Relaxed surfaces of MnB4 (Immm)

Miller indices refer to the conventional cell with roughly a = 2.9 Å, b = 4.6 Å, c = 5.4 Å. A slab's termination, or an adsorbate's site, needn't be the most stable one. Unless it was free, the lattice is the bulk crystal's, which may come from another functional.

A (110) slab (40 B and 10 Mn atoms), relaxed in r2SCAN with the first 18 atoms held:
50
Lattice="5.3483 0 0 0 5.4797 0 0 0 25.2241" pbc="T T F"
B 1.823 0.794 10.632
B 3.525 0.794 10.632
B 0.851 3.533 10.632
B 4.497 3.533 10.632
B 0.851 1.218 12.108
B 4.497 1.218 12.108
B 1.823 3.958 12.108
B 3.525 3.958 12.108
Mn 2.674 0.428 12.612
Mn 0 3.168 12.612
B 1.823 2.377 13.116
B 3.525 2.377 13.116
B 0.851 5.117 13.116
B 4.497 5.117 13.116
B 1.823 0.062 14.592
B 3.525 0.062 14.592
B 0.851 2.802 14.592
B 4.497 2.802 14.592
B 1.863 0.954 7.259
B 3.486 0.954 7.259
B 0.812 3.694 7.259
B 4.537 3.694 7.259
Mn 0 0.083 7.806
Mn 2.674 2.823 7.806
B 0.84 2.057 8.08
B 4.508 2.057 8.08
B 1.834 4.797 8.08
B 3.514 4.797 8.08
B 1.819 2.38 9.647
B 3.529 2.38 9.647
B 0.855 5.12 9.647
B 4.493 5.12 9.647
Mn 0 1.56 10.104
Mn 2.674 4.3 10.104
Mn 2.674 2.036 15.12
Mn 0 4.776 15.12
B 0.855 1.215 15.577
B 4.493 1.215 15.577
B 1.819 3.955 15.577
B 3.529 3.955 15.577
B 1.834 1.538 17.144
B 3.514 1.538 17.144
B 0.84 4.278 17.144
B 4.508 4.278 17.144
Mn 0 0.773 17.418
Mn 2.674 3.512 17.418
B 0.812 2.641 17.966
B 4.537 2.641 17.966
B 1.863 5.381 17.966
B 3.486 5.381 17.966

A (121) slab (48 B and 12 Mn atoms), relaxed in r2SCAN with the first 20 atoms held:
60
Lattice="6.106 0 0 -2.8428 6.927 0 0 0 23.7581" pbc="T T F"
B 3.229 0.412 10.582
B -1.246 3.875 10.582
B 0.176 0.121 10.907
B 1.807 3.585 10.907
Mn 0.21 2.304 11.018
Mn 1.842 5.768 11.018
B 4.719 1.024 11.13
B 0.245 4.487 11.13
B 1.666 0.733 11.455
B 3.298 4.197 11.455
B 1.807 2.334 12.304
B 3.439 5.798 12.304
B 4.86 2.044 12.628
B 0.386 5.507 12.628
Mn 3.263 0.763 12.74
Mn -1.211 4.227 12.74
B 3.298 2.946 12.851
B -1.177 6.41 12.851
B 0.245 2.656 13.176
B 1.876 6.119 13.176
B 3.125 3.241 7.31
B -1.35 6.704 7.31
B 2.999 0.608 7.563
B 0.061 3.319 7.611
B -1.475 4.071 7.563
B 1.693 6.782 7.611
Mn 4.645 1.95 7.675
Mn 0.171 5.413 7.675
B 0.032 0.365 7.873
B 1.663 3.829 7.873
B 0.183 1.956 8.776
B 1.815 5.42 8.776
B 3.172 1.702 9.089
B -1.302 5.165 9.089
Mn 1.604 0.4 9.339
Mn 3.236 3.864 9.339
B 1.638 2.58 9.426
B 3.27 6.043 9.426
B 4.682 2.248 9.753
B 0.208 5.712 9.753
B 4.897 0.819 14.006
B 0.423 4.283 14.006
B 1.835 0.488 14.332
B 3.466 3.951 14.332
Mn 1.869 2.667 14.419
Mn 3.501 6.131 14.419
B 0.301 1.366 14.669
B 1.933 4.829 14.669
B 3.29 1.111 14.982
B -1.184 4.574 14.982
B 3.441 2.702 15.885
B -1.033 6.166 15.885
Mn 4.934 1.118 16.083
B -1.062 3.212 16.147
Mn 0.46 4.581 16.083
B 0.569 6.675 16.147
B 0.474 2.46 16.195
B 2.105 5.923 16.195
B 1.98 3.29 16.448
B -2.494 6.753 16.448
